Relaxed point defects in Ca3Ta2O8 (I41/a)

Each is one defect in a periodic cell, named by the atoms that it adds and removes. Nearby atoms may have rearranged, and its site needn't be the most stable one. Unless it was free, the lattice is the bulk crystal's, which may come from another functional.

O in place of one Ca atom (Ca11O33Ta8, charge -2), loosely relaxed in r2SCAN:
52
Lattice="5.8342 -5.8342 5.0184 5.8342 5.8342 5.0184 -5.8342 -5.8342 5.0184" pbc="T T T"
O 0.457 -0.728 2.544
Ca 0.018 -2.929 3.708
Ca 1.475 0.651 3.986
O 2.216 -3.402 4.858
O -2.2 -2.466 4.895
O 5.364 1.17 4.92
O 2.475 2.459 4.895
O -3.283 -5.214 5.223
O 5.479 -4.813 5.176
O 3.311 -0.649 5.177
O -0.603 -4.517 5.491
O 0.644 -1.356 5.505
Ca 1.515 -5.33 5.897
Ca 5.852 -2.92 6.126
Ta 4.898 -6.534 6.249
Ta -2.232 -3.882 6.208
Ta 2.28 -2.007 6.171
Ta 6.837 0.669 6.292
Ca -3.531 -7.247 6.431
Ca 3.446 1.386 6.551
O 7.438 2.326 6.96
O 4.239 3.506 6.96
O 3.56 -5.488 7.231
O 7.619 -3.346 7.311
O 4.074 -2.516 7.267
O 8.181 -0.331 7.268
O 1.753 -3.425 7.476
O -1.729 -2.416 7.502
O 0.48 -6.29 7.603
O 5.395 0.718 7.557
O -2.126 -5.242 7.741
O 2.231 -0.56 7.704
O -1.836 -7.905 7.827
Ca 2.31 -7.368 8.391
Ca 9.421 1.417 8.441
Ta 3.535 -3.887 8.682
Ca 0.01 -2.963 8.675
Ta 8.187 -1.976 8.696
Ta 0.992 0.537 8.755
O -0.943 -8.373 8.902
Ta -0.879 -6.346 8.856
Ca 4.431 -0.656 9.036
O 5.13 -4.594 9.313
O 6.587 -1.251 9.305
O 2.428 -5.073 9.769
O 9.274 -0.72 9.762
O 3.392 -2.451 9.855
O 0.481 -1.275 9.938
O 0.563 -6.873 10.242
Ca 4.359 -6.361 10.9
O 5.405 -5.39 12.576
O 7.569 -3.713 13.151

O in place of one Ca atom (Ca11O33Ta8, charge -4), loosely relaxed in r2SCAN:
52
Lattice="5.8342 -5.8342 5.0184 5.8342 5.8342 5.0184 -5.8342 -5.8342 5.0184" pbc="T T T"
O 0.441 -0.777 2.467
Ca -0.033 -2.937 3.7
Ca 1.496 0.618 3.839
O -2.19 -2.461 4.935
O 2.19 -3.436 4.975
O 5.316 1.017 5.009
O 5.416 -4.737 5.111
O -3.324 -5.18 5.196
O 3.309 -0.778 5.191
O -0.601 -4.438 5.65
O 0.633 -1.382 5.564
Ca 1.465 -5.315 6.027
Ta 4.84 -6.479 6.16
Ta -2.296 -3.861 6.259
Ta 2.264 -2.045 6.275
Ta 6.68 0.378 6.43
Ca -3.517 -7.425 6.459
Ca 3.383 1.458 6.457
O 4.209 3.549 6.87
O 7.362 2.149 6.987
O 3.578 -5.47 7.311
O 7.642 -3.475 7.328
O 8.431 -0.238 7.326
O 3.955 -2.608 7.352
O 0.429 -6.6 7.485
O 6.336 -1.27 7.451
O 1.656 -3.432 7.649
O -1.801 -2.442 7.595
O 5.209 0.955 7.629
O 2.182 -0.487 7.712
O -2.117 -5.369 7.755
O -1.663 -8.137 7.998
Ta 7.879 -1.893 8.533
Ca 2.3 -7.26 8.553
Ca 9.415 1.4 8.579
Ta 3.536 -3.948 8.731
Ta -0.936 -6.577 8.827
Ca -0.132 -3.063 8.829
Ca 4.553 -0.807 8.779
Ta 0.988 0.657 8.825
O 5.161 -4.622 9.451
O 2.408 -5.139 9.809
O 6.544 -1.266 9.849
O 9.188 -0.748 9.782
O 7.97 -3.365 9.919
O 0.462 -1.232 9.865
O 0.502 -7.045 10.018
O 3.681 -2.519 10.025
Ca 4.404 -6.386 11.005
Ca 5.875 -2.92 11.29
O 5.462 -5.087 12.477
O 7.507 -3.581 13.057

O in place of one Ca atom (Ca11O33Ta8, charge +1, atomic moments summing to 0.9 μB), loosely relaxed in r2SCAN:
52
Lattice="5.8342 -5.8342 5.0184 5.8342 5.8342 5.0184 -5.8342 -5.8342 5.0184" pbc="T T T"
O 0.411 -0.766 2.577
Ca -0.073 -2.922 3.774
Ca 1.471 0.673 3.899
O 2.067 -3.375 4.899
O 5.361 1.175 4.886
O -2.154 -2.426 5.037
O 3.317 -0.716 5.191
O -3.357 -5.087 5.251
O 5.251 -4.316 5.41
O 0.596 -1.291 5.605
O -0.641 -4.486 5.659
Ca 1.493 -5.299 6.023
Ta 2.21 -1.962 6.135
O 5.47 -3.225 6.219
Ta 6.684 0.582 6.299
Ta 4.775 -6.564 6.364
Ta -2.284 -3.793 6.365
Ca -3.49 -7.271 6.536
Ca 3.474 1.385 6.451
O 7.364 2.272 6.866
O 4.372 -2.884 6.972
O 4.229 3.467 6.967
O 3.541 -5.516 7.431
O 7.643 -3.315 7.428
O 8.039 -0.397 7.357
O 0.458 -6.581 7.5
O 1.977 -3.246 7.641
O 5.324 0.719 7.595
O -2.203 -5.383 7.748
O -1.704 -2.43 7.716
O 2.294 -0.455 7.726
O -1.652 -8.094 8.004
Ca 9.208 1.478 8.435
Ca 2.259 -7.31 8.675
Ta -0.942 -6.513 8.787
Ca 0.121 -2.847 8.848
Ta 8.071 -1.945 8.764
Ta 1.13 0.63 8.755
Ta 3.562 -4.005 8.856
Ca 4.421 -0.417 9.224
O 6.487 -1.26 9.544
O 5.188 -4.541 9.609
O 2.496 -5.147 9.887
O 3.566 -2.405 9.872
O 0.338 -0.905 9.943
O 9.2 -0.656 9.867
O 8.005 -3.339 10.076
O 0.411 -6.949 10.167
Ca 4.344 -6.391 11.16
Ca 5.905 -2.897 11.317
O 5.381 -5.111 12.718
O 7.52 -3.576 13.03

O in place of one Ca atom (Ca11O33Ta8, charge +3, atomic moments summing to 0.9 μB), loosely relaxed in r2SCAN:
52
Lattice="5.8342 -5.8342 5.0184 5.8342 5.8342 5.0184 -5.8342 -5.8342 5.0184" pbc="T T T"
O 0.402 -0.77 2.564
Ca -0.052 -2.863 3.81
Ca 1.407 0.646 3.901
O 2.075 -3.397 4.937
O 5.521 0.84 4.888
O -2.211 -2.352 5.035
O 3.302 -0.749 5.117
O -3.356 -5.064 5.214
O 5.95 -0.589 5.183
O 5.328 -4.326 5.435
O 0.598 -1.295 5.604
O -0.677 -4.448 5.696
Ca 1.441 -5.304 6.051
O 5.45 -3.117 6.105
Ta 2.201 -1.97 6.146
Ta -2.328 -3.727 6.307
Ca -3.581 -7.205 6.388
Ta 4.779 -6.569 6.358
Ta 6.915 0.704 6.548
Ca 3.485 1.332 6.526
O 4.25 3.444 6.945
O 4.437 -2.848 6.962
O 7.429 2.395 6.986
O 3.524 -5.527 7.433
O 7.61 -3.267 7.407
O 0.385 -6.648 7.532
O 8.167 -0.342 7.464
O -2.337 -5.45 7.648
O 1.964 -3.258 7.644
O 2.346 -0.46 7.703
O 5.408 0.799 7.659
O -1.765 -8.199 7.833
O -1.701 -2.495 7.757
Ca 2.316 -7.304 8.54
Ta -1.204 -6.618 8.562
Ca 9.353 1.418 8.638
Ta 1.157 0.612 8.73
Ta 8.102 -2.013 8.835
Ta 3.544 -4.018 8.859
Ca 0.126 -2.928 8.859
Ca 4.464 -0.422 9.23
O 5.162 -4.566 9.621
O 6.516 -1.306 9.567
O 3.556 -2.4 9.816
O 2.457 -5.122 9.936
O 0.339 -0.94 9.908
O 9.202 -0.679 9.898
O 8.073 -3.42 10.083
Ca 4.386 -6.355 11.166
Ca 5.898 -2.976 11.295
O 5.416 -5.096 12.697
O 7.541 -3.583 13.02

O in place of one Ca atom (Ca11O33Ta8, charge -1, atomic moments summing to 0.9 μB), loosely relaxed in r2SCAN:
52
Lattice="5.8342 -5.8342 5.0184 5.8342 5.8342 5.0184 -5.8342 -5.8342 5.0184" pbc="T T T"
O 0.442 -0.733 2.549
Ca 0.022 -2.921 3.707
Ca 1.443 0.62 4.009
O 2.278 -3.413 4.871
O -2.185 -2.467 4.874
O 5.386 1.233 4.886
O 2.464 2.414 4.904
O 3.397 -0.754 5.129
O -3.286 -5.197 5.207
O 5.42 -4.78 5.161
O -0.604 -4.52 5.5
O 0.684 -1.345 5.493
Ca 1.502 -5.343 5.899
Ca 5.864 -2.909 6.145
Ta -2.235 -3.863 6.181
Ta 2.296 -2.03 6.192
Ta 4.867 -6.516 6.268
Ta 6.875 0.67 6.311
Ca -3.572 -7.219 6.405
Ca 3.423 1.414 6.596
O 7.478 2.319 6.99
O 4.227 3.517 6.966
O 3.546 -5.474 7.249
O 7.615 -3.369 7.316
O 4.081 -2.511 7.296
O 8.165 -0.363 7.276
O 1.747 -3.406 7.496
O -1.749 -2.431 7.494
O 5.397 0.724 7.525
O 0.431 -6.325 7.583
O -1.735 -8.026 7.738
O -2.156 -5.272 7.745
O 2.254 -0.502 7.674
O 1.624 -9.478 8.185
Ca 2.292 -7.32 8.424
Ca 9.411 1.287 8.479
O -0.896 -8.415 8.708
Ta 3.546 -3.873 8.71
Ca 0.006 -2.861 8.659
Ta 8.169 -2.019 8.712
Ta 0.976 0.552 8.764
Ta -0.874 -6.205 8.893
Ca 4.441 -0.647 9.029
O 5.129 -4.589 9.336
O 6.587 -1.269 9.324
O 2.432 -5.082 9.776
O 9.271 -0.764 9.772
O 3.418 -2.443 9.896
O 0.485 -1.222 9.952
O 0.538 -6.852 10.235
Ca 4.374 -6.365 10.878
O 5.404 -5.435 12.574

O in place of one Ca atom (Ca11O33Ta8, charge -3, atomic moments summing to 0.9 μB), loosely relaxed in r2SCAN:
52
Lattice="5.8342 -5.8342 5.0184 5.8342 5.8342 5.0184 -5.8342 -5.8342 5.0184" pbc="T T T"
O 0.45 -0.773 2.479
Ca -0.02 -2.934 3.711
Ca 1.48 0.598 3.874
O -2.176 -2.475 4.946
O 2.177 -3.432 4.955
O 5.324 1.033 4.997
O 5.414 -4.731 5.109
O -3.279 -5.204 5.17
O 3.319 -0.773 5.191
O 0.634 -1.368 5.549
O -0.581 -4.448 5.663
Ca 1.482 -5.311 6.028
Ta 4.857 -6.482 6.173
Ta -2.274 -3.887 6.245
Ta 2.259 -2.046 6.262
Ta 6.688 0.435 6.409
Ca -3.504 -7.4 6.475
Ca 3.396 1.47 6.461
O 4.23 3.541 6.876
O 7.361 2.169 6.956
O 3.587 -5.472 7.313
O 7.649 -3.484 7.321
O 8.384 -0.263 7.316
O 3.941 -2.587 7.362
O 0.438 -6.62 7.491
O 6.288 -1.337 7.5
O 1.661 -3.44 7.625
O -1.8 -2.45 7.61
O 5.239 0.913 7.634
O 2.171 -0.482 7.7
O -2.112 -5.383 7.763
O -1.652 -8.14 8.015
Ta 7.967 -1.957 8.527
Ca 2.307 -7.27 8.571
Ca 9.411 1.389 8.581
Ta 3.541 -3.945 8.724
Ta -0.935 -6.579 8.836
Ca -0.097 -3.043 8.829
Ca 4.361 -0.757 8.805
Ta 0.972 0.667 8.819
O 5.16 -4.617 9.463
O 6.522 -1.189 9.676
O 2.397 -5.126 9.801
O 9.204 -0.777 9.782
O 7.941 -3.338 9.945
O 0.48 -1.214 9.873
O 3.683 -2.524 10.039
O 0.494 -7.047 10.108
Ca 4.403 -6.381 11.001
Ca 5.84 -2.924 11.266
O 5.455 -5.076 12.468
O 7.509 -3.579 13.062

O in place of one Ta atom (Ca12O33Ta7, charge +1, atomic moments summing to 1.7 μB), loosely relaxed in r2SCAN:
52
Lattice="5.8342 -5.8342 5.0184 5.8342 5.8342 5.0184 -5.8342 -5.8342 5.0184" pbc="T T T"
O -1.769 -2.406 2.166
O 0.375 -0.832 2.634
Ca -0.009 -2.971 3.823
Ca 1.447 0.542 4.066
O 2.195 -3.482 4.949
O 5.435 1.181 4.888
O -2.24 -2.458 5.049
O 5.436 -5.22 5.154
O 3.366 -0.764 5.245
O -3.218 -5.168 5.342
O -0.574 -4.477 5.63
O 0.658 -1.375 5.671
Ca 1.469 -5.359 5.996
Ca 5.989 -3.212 5.982
Ta -2.243 -3.912 6.308
Ta 2.29 -2.097 6.253
Ta 6.831 0.674 6.286
Ca 3.57 1.398 6.404
Ta 4.657 -6.61 6.533
Ca -3.457 -7.161 6.573
O 7.463 2.343 6.893
O 4.172 -2.819 7.201
O 3.455 -5.486 7.44
O 7.585 -3.381 7.426
O 8.11 -0.371 7.367
O 0.443 -6.599 7.506
O 2.684 -0.471 7.478
O 5.442 0.797 7.573
O 1.754 -3.253 7.748
O -1.778 -2.412 7.731
O -2.19 -5.368 7.844
O -1.596 -8.126 8.148
Ca 9.293 1.418 8.463
Ca 2.28 -7.225 8.673
Ta -0.931 -6.48 8.825
Ta 3.595 -3.822 8.797
Ta 8.078 -1.995 8.769
Ca 0.002 -2.709 8.913
Ca 4.372 -0.383 9.103
O 6.466 -1.246 9.439
O 5.178 -4.51 9.521
O 2.514 -5.119 9.868
O 3.619 -2.355 10
O 9.141 -0.842 9.975
O 0.186 -0.725 9.974
O 7.957 -3.378 10.082
O 0.457 -7.006 10.199
Ca 4.359 -6.456 11.091
Ca 5.777 -2.723 11.109
O 5.502 -4.801 12.339
O 7.319 -3.591 12.853
O 6.655 -4.74 13.096

O in place of one Ta atom (Ca12O33Ta7, charge +3, atomic moments summing to 1.7 μB), loosely relaxed in r2SCAN:
52
Lattice="5.8342 -5.8342 5.0184 5.8342 5.8342 5.0184 -5.8342 -5.8342 5.0184" pbc="T T T"
O 0.167 -0.9 2.65
Ca -0.011 -3.063 3.836
Ca 1.423 0.49 4.079
O 2.185 -3.507 4.943
O 5.446 1.164 4.934
O -2.275 -2.529 4.995
O 3.373 -0.84 5.234
O 5.135 -4.71 5.257
O -3.269 -5.244 5.399
O -0.614 -4.554 5.606
O 0.666 -1.378 5.601
O 6.146 4.3 5.557
Ca 1.442 -5.37 6.029
Ta 4.707 -6.241 6.161
Ta 2.278 -2.161 6.199
Ta -2.258 -3.979 6.287
Ca 5.875 -2.959 6.293
Ta 6.818 0.728 6.286
Ca 3.681 1.137 6.381
Ca -3.483 -7.272 6.639
O 3.749 3.443 6.919
O 7.512 2.241 7.105
O 8.114 -0.433 7.293
O 4.013 -2.436 7.416
O 0.445 -6.635 7.511
O 3.493 -5.45 7.462
O 7.577 -3.444 7.617
O 2.099 -0.183 7.622
O 5.429 0.698 7.612
O 1.74 -3.355 7.671
O -1.786 -2.384 7.652
O -2.17 -5.346 7.893
O -1.582 -8.142 8.061
O 0.887 0.152 8.186
Ca 9.429 1.435 8.512
Ta 8.105 -1.858 8.591
Ca 2.297 -7.107 8.703
Ta -0.933 -6.526 8.81
Ta 3.554 -3.828 8.819
Ca -0.021 -2.815 8.839
Ca 4.296 -0.504 9.122
O 6.496 -1.341 9.442
O 5.198 -4.48 9.492
O 9.167 -0.737 9.834
O 2.497 -5.067 9.917
O 3.605 -2.43 10.105
O 0.469 -6.985 10.183
O 8.187 -3.324 10.183
Ca 4.387 -6.496 11.025
Ca 5.696 -2.727 11.171
O 8.233 -2.733 11.565
O 5.926 -4.984 12.348

O in place of one Ta atom (Ca12O33Ta7, charge -1, atomic moments summing to 1.7 μB), loosely relaxed in r2SCAN:
52
Lattice="5.8342 -5.8342 5.0184 5.8342 5.8342 5.0184 -5.8342 -5.8342 5.0184" pbc="T T T"
O -1.776 -2.396 2.154
O 0.394 -0.828 2.676
Ca 0.037 -2.939 3.849
Ca 1.493 0.537 4.029
O 2.202 -3.369 4.95
O 5.439 1.165 4.919
O -2.247 -2.425 5.032
O 3.378 -0.751 5.086
O -3.246 -5.153 5.344
O 4.967 -4.876 5.322
O -0.56 -4.425 5.643
O 0.641 -1.339 5.704
Ca 1.562 -5.235 6.027
Ca 6.004 -3.091 6.05
Ta -2.258 -3.891 6.285
Ta 2.339 -1.901 6.338
Ta 6.826 0.687 6.286
Ca -3.613 -7.225 6.397
Ta 4.807 -6.684 6.384
Ca 3.541 1.335 6.444
O 7.508 2.29 6.984
O 4.248 -2.648 7.311
O 3.577 -5.477 7.423
O 8.067 -0.404 7.352
O 0.495 -6.558 7.454
O 7.597 -3.434 7.451
O 2.553 -0.466 7.556
O 5.435 0.775 7.586
O 1.866 -3.357 7.655
O -1.826 -2.36 7.685
O -2.09 -5.286 7.813
O -1.529 -8.129 8.036
Ca 9.251 1.486 8.497
Ca 2.347 -7.19 8.587
Ta 3.642 -3.871 8.746
Ca 0.004 -2.917 8.673
Ta -0.92 -6.495 8.764
Ta 8.071 -1.995 8.797
Ca 4.293 -0.475 9.034
O 6.426 -1.288 9.411
O 5.219 -4.538 9.542
O 2.522 -5.108 9.867
O 3.641 -2.425 10.015
O 9.077 -0.849 9.969
O 0.481 -6.984 10.132
O 7.961 -3.394 10.105
O 0.271 -1.373 10.136
Ca 4.353 -6.424 11.098
Ca 5.771 -2.74 11.122
O 5.503 -4.849 12.427
O 7.259 -3.578 12.956
O 6.562 -4.68 13.296

O in place of one Ta atom (Ca12O33Ta7, charge -3), loosely relaxed in r2SCAN:
52
Lattice="5.8342 -5.8342 5.0184 5.8342 5.8342 5.0184 -5.8342 -5.8342 5.0184" pbc="T T T"
O -1.763 -2.338 2.161
O 0.435 -0.759 2.61
Ca 0.041 -2.897 3.819
Ca 1.527 0.529 4.004
O 2.194 -3.341 4.951
O -2.243 -2.41 5.047
O 5.424 1.124 5.004
O 3.335 -0.728 5.08
O -3.153 -5.231 5.38
O 4.899 -4.938 5.377
O -0.518 -4.371 5.659
O 0.641 -1.312 5.668
Ca 5.983 -3.222 5.928
Ca 1.614 -5.213 6.049
Ca -3.637 -7.306 6.345
Ta 4.851 -6.614 6.285
Ta -2.235 -3.88 6.282
Ta 2.321 -1.888 6.332
Ta 6.833 0.693 6.34
Ca 3.458 1.389 6.563
O 7.507 2.275 7.08
O 4.256 -2.703 7.284
O 7.599 -3.422 7.373
O 8.069 -0.413 7.365
O 0.477 -6.459 7.485
O 3.494 -5.553 7.528
O 1.846 -3.347 7.643
O 2.583 -0.507 7.585
O 5.424 0.786 7.638
O -1.814 -2.333 7.67
O -2.002 -5.154 7.882
O -1.566 -8.06 8.034
Ca 2.343 -7.268 8.54
Ca -0.047 -3.068 8.648
Ca 9.384 1.473 8.6
Ta 3.642 -3.923 8.7
Ta -0.908 -6.469 8.805
Ta 8.061 -2.008 8.763
Ca 4.295 -0.524 9.033
O 6.407 -1.354 9.404
O 5.236 -4.551 9.496
O 2.478 -5.056 9.923
O 8.042 -3.432 10.012
O 3.652 -2.469 10.004
O 9.032 -0.867 9.963
O 0.461 -7.022 10.154
O 0.274 -1.623 10.172
Ca 4.373 -6.367 11.113
Ca 5.762 -2.799 11.151
O 5.431 -4.789 12.348
O 7.375 -3.491 12.728
O 6.392 -4.333 13.391

O in place of one Ta atom (Ca12O33Ta7, charge -5), loosely relaxed in r2SCAN:
52
Lattice="5.8342 -5.8342 5.0184 5.8342 5.8342 5.0184 -5.8342 -5.8342 5.0184" pbc="T T T"
O -1.612 -2.214 2.312
O 0.564 -0.636 2.565
Ca 0.104 -2.911 3.725
Ca 1.558 0.582 4.051
O 2.202 -3.345 4.956
O 5.432 1.24 4.951
O 3.306 -0.677 5.22
O 5.147 -4.887 5.35
O 0.625 -1.3 5.308
O -2.945 -5.365 5.354
O -0.466 -4.157 5.76
Ca 1.588 -5.264 6.009
Ca 6.011 -3.083 5.988
Ta 4.967 -6.538 6.309
Ta -2.254 -3.899 6.298
Ta 2.172 -1.91 6.251
Ta 6.774 0.724 6.306
Ca -3.51 -7.329 6.451
Ca 3.211 1.684 6.873
O 7.499 2.257 7.117
O 4.238 -2.572 7.302
O 7.892 -0.501 7.336
O 3.494 -5.513 7.423
O 7.596 -3.412 7.421
O 1.876 -3.439 7.534
O 0.396 -6.249 7.57
O 5.338 0.816 7.612
O -1.804 -2.328 7.684
O 2.536 -0.446 7.687
O 1.511 -9.041 7.797
O 1.146 -0.941 7.781
O -2.16 -5.171 7.927
O -1.631 -7.969 8.106
Ca 2.278 -7.209 8.522
Ca 0.058 -2.921 8.604
Ca 9.498 1.404 8.643
Ta 3.62 -3.91 8.656
Ta 8.114 -1.981 8.781
Ta -0.969 -6.371 8.862
Ca 4.41 -0.675 8.974
O 5.26 -4.502 9.282
O 6.503 -1.27 9.558
O 2.45 -5.039 9.883
O 9.158 -0.811 9.908
O 8.113 -3.395 10.03
O 3.588 -2.487 9.967
O 3.294 -8.321 10.124
O 0.389 -6.916 10.211
O 0.324 -1.719 10.312
Ca 4.334 -6.388 10.969
Ca 5.761 -2.941 11.369
O 4.888 -4.76 12.052

O in place of one Ta atom (Ca12O33Ta7, charge +2, atomic moments summing to 0.9 μB), loosely relaxed in r2SCAN:
52
Lattice="5.8342 -5.8342 5.0184 5.8342 5.8342 5.0184 -5.8342 -5.8342 5.0184" pbc="T T T"
O 0.221 -0.839 2.687
Ca -0.021 -3.007 3.837
Ca 1.389 0.474 4.074
O 2.179 -3.492 4.921
O -2.281 -2.509 4.991
O 5.433 1.107 4.966
O 3.343 -0.837 5.213
O 5.163 -4.716 5.324
O -3.278 -5.212 5.411
O -0.605 -4.522 5.631
O 0.641 -1.403 5.662
Ca 1.492 -5.367 6.041
Ta 4.877 -6.334 6.18
Ta 2.273 -2.165 6.2
Ta -2.26 -3.954 6.296
Ca 5.899 -2.974 6.346
Ta 6.811 0.715 6.308
Ca 3.677 1.114 6.382
Ca -3.672 -7.285 6.492
O 3.85 3.412 6.927
O 7.437 2.267 7.082
O 8.122 -0.393 7.334
O 4.008 -2.434 7.41
O 0.432 -6.643 7.495
O 3.507 -5.466 7.475
O 1.757 -3.404 7.634
O -1.816 -2.336 7.627
O 2.121 -0.176 7.644
O 5.417 0.675 7.63
O 7.599 -3.436 7.676
O -2.1 -5.287 7.909
O -1.604 -8.163 8.048
O 0.948 0.276 8.229
Ta 8.123 -1.815 8.648
Ca 9.49 1.401 8.59
Ca 2.3 -7.101 8.681
Ca -0.073 -2.987 8.714
Ta -0.946 -6.564 8.803
Ta 3.554 -3.879 8.785
Ca 4.279 -0.505 9.144
O 6.469 -1.339 9.439
O 5.187 -4.466 9.547
O 2.479 -5.078 9.927
O 9.136 -0.722 9.895
O 3.569 -2.443 10.072
O 0.461 -7.033 10.165
O 8.184 -3.297 10.238
O 0.263 -1.492 10.191
Ca 4.379 -6.465 11.025
Ca 5.645 -2.723 11.154
O 8.306 -2.715 11.618
O 5.946 -4.968 12.347

O in place of one Ta atom (Ca12O33Ta7, charge +4, atomic moments summing to 2.6 μB), loosely relaxed in r2SCAN:
52
Lattice="5.8342 -5.8342 5.0184 5.8342 5.8342 5.0184 -5.8342 -5.8342 5.0184" pbc="T T T"
O 0.165 -0.927 2.672
Ca 0.002 -3.092 3.793
Ca 1.421 0.5 4.034
O 2.184 -3.485 4.916
O 5.413 1.13 4.895
O -2.373 -2.561 5.004
O 3.341 -0.82 5.183
O 5.17 -4.702 5.281
O -3.29 -5.31 5.599
O -0.607 -4.479 5.628
O 0.652 -1.367 5.595
O 6.187 4.329 5.567
Ca 1.456 -5.322 6.056
Ta 4.732 -6.236 6.177
Ta 2.266 -2.143 6.176
Ca 5.879 -2.947 6.337
Ta 6.796 0.672 6.257
Ta -2.168 -3.831 6.396
Ca 3.658 1.124 6.369
Ca -3.49 -7.409 6.705
O 3.78 3.436 6.906
O 7.488 2.171 7.104
O 8.123 -0.47 7.26
O 3.996 -2.401 7.416
O 0.42 -6.629 7.474
O 3.499 -5.451 7.461
O 1.74 -3.366 7.637
O 7.633 -3.393 7.628
O 5.409 0.646 7.584
O -1.706 -2.378 7.654
O 2.102 -0.175 7.69
O -2.225 -5.404 7.766
O -1.578 -8.168 8.058
O 0.884 0.199 8.218
Ca 9.453 1.411 8.533
Ta 8.086 -1.813 8.635
Ca 2.274 -7.105 8.657
Ta -0.935 -6.547 8.788
Ta 3.537 -3.818 8.796
Ca 0.053 -2.81 8.892
Ca 4.3 -0.516 9.139
O 6.488 -1.307 9.449
O 5.186 -4.479 9.471
O 9.186 -0.717 9.834
O 2.468 -5.065 9.887
O 0.448 -7.02 10.142
O 3.595 -2.438 10.102
O 8.172 -3.304 10.192
Ca 4.394 -6.428 10.947
Ca 5.697 -2.743 11.164
O 8.254 -2.726 11.577
O 5.925 -4.987 12.344

O in place of one Ta atom (Ca12O33Ta7, charge -2, atomic moments summing to 0.9 μB), loosely relaxed in r2SCAN:
52
Lattice="5.8342 -5.8342 5.0184 5.8342 5.8342 5.0184 -5.8342 -5.8342 5.0184" pbc="T T T"
O -1.774 -2.311 2.128
O 0.427 -0.747 2.61
Ca 0.021 -2.892 3.816
Ca 1.503 0.539 4.025
O 2.178 -3.332 4.956
O -2.262 -2.432 5.032
O 5.436 1.119 4.987
O 3.354 -0.747 5.063
O 4.992 -4.893 5.313
O -3.205 -5.208 5.361
O -0.545 -4.397 5.648
O 0.627 -1.29 5.69
Ca 5.96 -3.158 6.042
Ca 1.576 -5.203 6.051
Ta 4.865 -6.582 6.264
Ta -2.255 -3.899 6.281
Ta 2.313 -1.881 6.337
Ta 6.842 0.7 6.334
Ca -3.636 -7.293 6.367
Ca 3.548 1.407 6.479
O 7.533 2.271 7.065
O 4.226 -2.631 7.323
O 7.604 -3.442 7.429
O 8.065 -0.42 7.36
O 0.49 -6.544 7.457
O 3.53 -5.488 7.485
O 2.55 -0.436 7.539
O 5.432 0.801 7.626
O 1.841 -3.328 7.656
O -1.834 -2.336 7.674
O -1.998 -5.201 7.859
O -1.518 -8.131 8.053
Ca 2.371 -7.209 8.549
Ca -0.057 -3.057 8.643
Ca 9.342 1.446 8.623
Ta 3.636 -3.902 8.721
Ta -0.899 -6.507 8.8
Ta 8.06 -1.997 8.784
Ca 4.283 -0.507 9.013
O 6.403 -1.321 9.385
O 5.221 -4.534 9.53
O 2.493 -5.08 9.907
O 9.042 -0.815 9.944
O 3.65 -2.443 10.019
O 0.481 -7.025 10.141
O 7.978 -3.396 10.087
O 0.275 -1.582 10.143
Ca 4.329 -6.415 11.1
Ca 5.756 -2.745 11.119
O 5.501 -4.835 12.387
O 7.279 -3.575 12.905
O 6.542 -4.659 13.287

O in place of one Ta atom (Ca12O33Ta7, charge -4, atomic moments summing to 0.9 μB), loosely relaxed in r2SCAN:
52
Lattice="5.8342 -5.8342 5.0184 5.8342 5.8342 5.0184 -5.8342 -5.8342 5.0184" pbc="T T T"
O -1.702 -2.346 2.185
O 0.478 -0.802 2.597
Ca 0.078 -2.93 3.801
Ca 1.524 0.51 4.005
O 2.204 -3.349 4.972
O -2.356 -2.493 5.033
O 3.318 -0.709 5.085
O 5.408 1.136 5.074
O 4.99 -4.948 5.404
O -3.105 -5.346 5.499
O -0.519 -4.37 5.624
O 0.638 -1.316 5.644
Ca 6.053 -3.213 5.948
Ca 1.598 -5.261 5.993
Ta 4.896 -6.633 6.274
Ta -2.233 -3.903 6.298
Ta 2.31 -1.887 6.339
Ta 6.829 0.654 6.352
Ca 3.491 1.372 6.583
O 7.534 2.206 7.129
O 4.226 -2.717 7.21
O 7.957 -0.556 7.331
O 7.623 -3.488 7.419
O 0.481 -6.443 7.516
O 3.462 -5.567 7.464
O 1.81 -3.344 7.635
O -1.823 -2.316 7.644
O 2.595 -0.514 7.609
O 5.43 0.763 7.675
O -1.74 -7.889 7.918
O -1.855 -4.988 7.973
Ca 2.347 -7.223 8.534
O 0.691 -9.523 8.638
Ta 3.629 -3.933 8.641
Ca -0.098 -3.136 8.632
Ca 9.51 1.533 8.628
Ta -0.919 -6.44 8.811
Ta 8.069 -2.035 8.789
Ca 4.314 -0.529 9.086
O 5.257 -4.539 9.318
O 6.435 -1.357 9.472
O 2.463 -5.08 9.898
O 3.642 -2.5 9.943
O 9.078 -0.889 9.942
O 8.055 -3.468 10.038
O 0.414 -7 10.174
O 0.273 -1.685 10.156
Ca 4.313 -6.402 11.069
Ca 5.718 -2.914 11.215
Ca 2.218 -1.591 11.369
O 5.067 -4.771 12.122
O 7.496 -3.376 12.688
